Relaxed surfaces of ZnLiSe2Cs3I2 (I-4m2)

Miller indices refer to the conventional cell with roughly a = 4.3 Å, c = 33.2 Å. A slab's termination, or an adsorbate's site, needn't be the most stable one. Unless it was free, the lattice is the bulk crystal's, which may come from another functional.

A (107) slab (12 Cs, 8 I, 4 Li, 8 Se and 4 Zn atoms), relaxed in r2SCAN with the first 18 atoms held:
36
Lattice="4.3717 0 0 -2.1858 22.6114 0 0 0 27.6456" pbc="T T F"
Zn 2.186 19.653 11.409
Se 2.186 17.193 12.117
Cs 0 1.138 12.205
I 2.186 4.375 12.211
Cs 0 7.608 12.213
I 2.186 10.841 12.216
Cs 0 14.078 12.222
Se 0 20.634 12.31
Li 0 18.174 13.018
Zn 2.186 16.695 14.627
Se 2.186 14.235 15.336
I 2.186 1.417 15.43
Cs 0 4.65 15.432
I 2.186 7.883 15.435
Cs 0 11.119 15.441
Cs 2.186 20.791 15.424
Se 0 17.675 15.529
Li 0 15.216 16.237
Zn 2.186 22.385 8.662
I 2.186 13.895 8.831
Se 2.186 0.917 8.869
I 2.186 7.473 8.863
Se 2.186 20.001 8.926
Cs 0 4.35 9.017
Cs 0 10.738 9.02
Cs 0 16.971 9.079
Li 0 20.954 9.796
Zn 2.186 13.719 17.874
Se 2.186 11.313 18.417
Cs 0 8.169 18.603
Cs 0 1.528 18.702
I 2.186 4.785 18.689
Se 0 14.746 18.736
Cs 2.186 17.683 18.665
I 0 20.942 18.705
Li 0 12.265 19.166

A (1 1 14) slab (18 Cs, 12 I, 6 Li, 12 Se and 6 Zn atoms), relaxed in r2SCAN with the first 18 atoms held:
54
Lattice="6.1825 0 0 0 27.3019 0 0 0 26.0309" pbc="T T F"
Se 1.546 15.816 11.96
I 1.546 0.299 12.07
Cs 1.546 4.202 12.073
I 1.546 8.105 12.076
Cs 1.546 12.01 12.083
Li 0 17.853 12.073
Zn 3.091 17.853 12.073
Cs 1.546 23.696 12.063
Se 1.546 19.89 12.186
Se 4.637 13.366 13.845
Cs 4.637 21.246 13.948
Cs 4.637 1.752 13.958
I 4.637 5.655 13.961
Cs 4.637 9.56 13.968
Zn 0 15.403 13.958
Li 3.091 15.403 13.958
I 4.637 25.151 13.955
Se 4.637 17.44 14.071
I 1.552 5.645 8.15
Cs 1.547 9.573 8.199
I 1.547 13.366 8.152
Se 1.447 20.635 8.238
Cs 1.577 1.742 8.278
Cs 1.529 17.099 8.322
Li 0.089 22.774 8.366
Se 1.721 24.673 8.502
Zn 2.747 22.612 8.833
I 4.655 2.722 10.108
I 4.638 10.54 10.105
Se 4.62 18.168 10.069
Cs 4.641 6.634 10.159
Cs 4.635 14.394 10.206
Li 3.093 20.176 10.154
Zn 6.148 20.196 10.168
Cs 4.696 26.013 10.17
Se 4.66 22.264 10.3
Se 1.569 10.992 15.731
Cs 1.544 18.862 15.825
I 1.564 3.233 15.923
Cs 1.605 7.243 15.86
Li 0.002 13.08 15.877
Zn 3.057 13.06 15.862
I 1.547 22.716 15.926
Cs 1.549 26.622 15.872
Se 1.529 15.088 15.961
Zn 5.838 10.644 17.198
Se 4.813 8.583 17.528
Li 3.181 10.482 17.665
Cs 4.62 16.157 17.709
Cs 4.668 4.212 17.752
Se 4.538 12.621 17.793
Cs 4.639 23.683 17.832
I 4.644 0.309 17.881
I 4.639 19.89 17.879

A (112) slab (12 Cs, 8 I, 4 Li, 8 Se and 4 Zn atoms), relaxed in r2SCAN:
36
Lattice="6.1825 0 0 0 16.9326 0 0 0 28.051" pbc="T T F"
Se 4.843 1.568 8.432
Cs 1.639 3.631 8.353
I 4.658 6.19 8.673
Cs 1.545 8.497 9.123
Li 3.24 0.147 9.604
I 4.61 10.915 9.571
Zn 5.865 0.3 10.047
Cs 1.489 13.186 10.22
Se 4.57 15.295 10.887
Se 1.603 0.999 11.331
Cs 4.628 3.493 11.603
I 1.542 5.672 11.972
Cs 4.63 7.959 12.333
Li 0.005 16.31 12.616
Zn 3.081 16.314 12.606
I 1.533 10.212 12.795
Cs 4.621 12.482 13.338
Se 1.541 14.697 13.788
Se 4.632 0.543 14.263
Cs 1.529 2.758 14.713
I 4.624 5.028 15.256
Li 3.097 15.862 15.435
Zn 6.172 15.858 15.445
Cs 1.538 7.281 15.718
I 4.633 9.568 16.079
Cs 1.537 11.747 16.448
Se 4.694 14.241 16.72
Se 1.479 16.877 17.164
Cs 4.58 2.053 17.831
Zn 2.773 14.94 18.004
Li 0.148 15.092 18.447
I 1.519 4.324 18.48
Cs 4.636 6.742 18.928
I 1.567 9.049 19.378
Se 1.752 13.672 19.619
Cs 4.73 11.608 19.698

A (001) slab (6 Cs, 4 I, 2 Li, 4 Se and 2 Zn atoms), relaxed in r2SCAN with the first 12 atoms held:
18
Lattice="6.1825 0 0 0 6.1825 0 0 0 33.028" pbc="T T F"
I 1.546 1.546 12.954
I 4.637 4.637 12.954
Cs 4.637 1.546 15.341
Cs 1.546 4.637 15.341
Se 1.546 1.546 17.564
Se 4.637 4.637 17.564
Li 0 0 18.896
Zn 3.091 0 18.896
Zn 0 3.091 18.896
Li 3.091 3.091 18.896
Se 4.637 1.546 20.228
Se 1.546 4.637 20.228
I 1.546 1.546 8.489
Cs 4.637 1.546 10.564
Cs 1.546 4.637 10.564
Cs 1.546 1.546 22.463
Cs 4.637 4.637 22.463
I 1.546 4.637 24.54

A (110) slab (24 Cs, 16 I, 8 Li, 16 Se and 8 Zn atoms), relaxed in r2SCAN:
72
Lattice="6.1825 0 0 0 33.296 0 0 0 28.745" pbc="T T F"
I 1.573 22.57 7.8
Cs 4.637 24.972 7.791
I 1.518 27.374 7.8
Cs 4.734 20.014 7.953
Cs 4.54 29.93 7.953
Se 1.758 17.983 8.427
Se 1.333 31.961 8.427
Li 0.152 16.806 9.839
Li 2.94 33.138 9.839
Zn 2.778 17.038 10.249
Zn 0.313 32.906 10.249
I 1.567 5.914 10.963
Cs 4.637 8.324 10.992
I 1.524 10.734 10.963
Cs 1.546 24.972 11.028
I 4.639 22.671 11.14
I 4.635 27.273 11.14
Cs 4.69 3.544 11.181
Cs 4.583 13.104 11.181
Cs 1.543 20.465 11.175
Cs 1.549 29.479 11.175
Se 1.609 1.36 11.434
Se 1.483 15.288 11.434
Se 4.699 17.961 11.383
Se 4.575 31.983 11.383
Zn 3.098 0.038 12.934
Li 6.174 0.042 12.945
Li 3.099 16.606 12.945
Zn 6.176 16.61 12.934
I 4.643 6.009 14.26
Cs 1.546 8.324 14.265
I 4.63 10.639 14.26
Se 1.545 18.058 14.349
Se 1.546 31.886 14.349
Se 4.638 1.41 14.396
Cs 1.557 3.673 14.376
Cs 1.535 12.975 14.376
Se 4.636 15.238 14.396
Cs 4.626 20.321 14.369
Cs 4.648 29.623 14.369
I 1.539 22.657 14.485
Cs 4.637 24.972 14.48
I 1.552 27.287 14.485
Li 0.008 16.69 15.8
Zn 3.085 16.686 15.811
Zn 0.006 33.258 15.811
Li 3.083 33.254 15.8
Se 4.574 18.008 17.311
Se 4.7 31.936 17.311
Se 1.484 1.313 17.362
Se 1.608 15.335 17.362
Cs 4.64 3.817 17.57
I 1.544 6.023 17.605
I 1.548 10.625 17.605
Cs 4.634 12.831 17.57
Cs 1.492 20.192 17.564
Cs 1.599 29.752 17.564
Cs 4.637 8.324 17.717
I 4.615 22.562 17.782
Cs 1.546 24.972 17.753
I 4.659 27.382 17.782
Zn 3.404 0.39 18.496
Zn 5.87 16.258 18.496
Li 6.031 0.158 18.906
Li 3.243 16.49 18.906
Se 4.425 1.335 20.318
Se 4.849 15.313 20.318
Cs 1.449 3.366 20.792
Cs 1.643 13.282 20.792
I 4.609 5.922 20.945
I 4.664 10.726 20.945
Cs 1.546 8.324 20.954
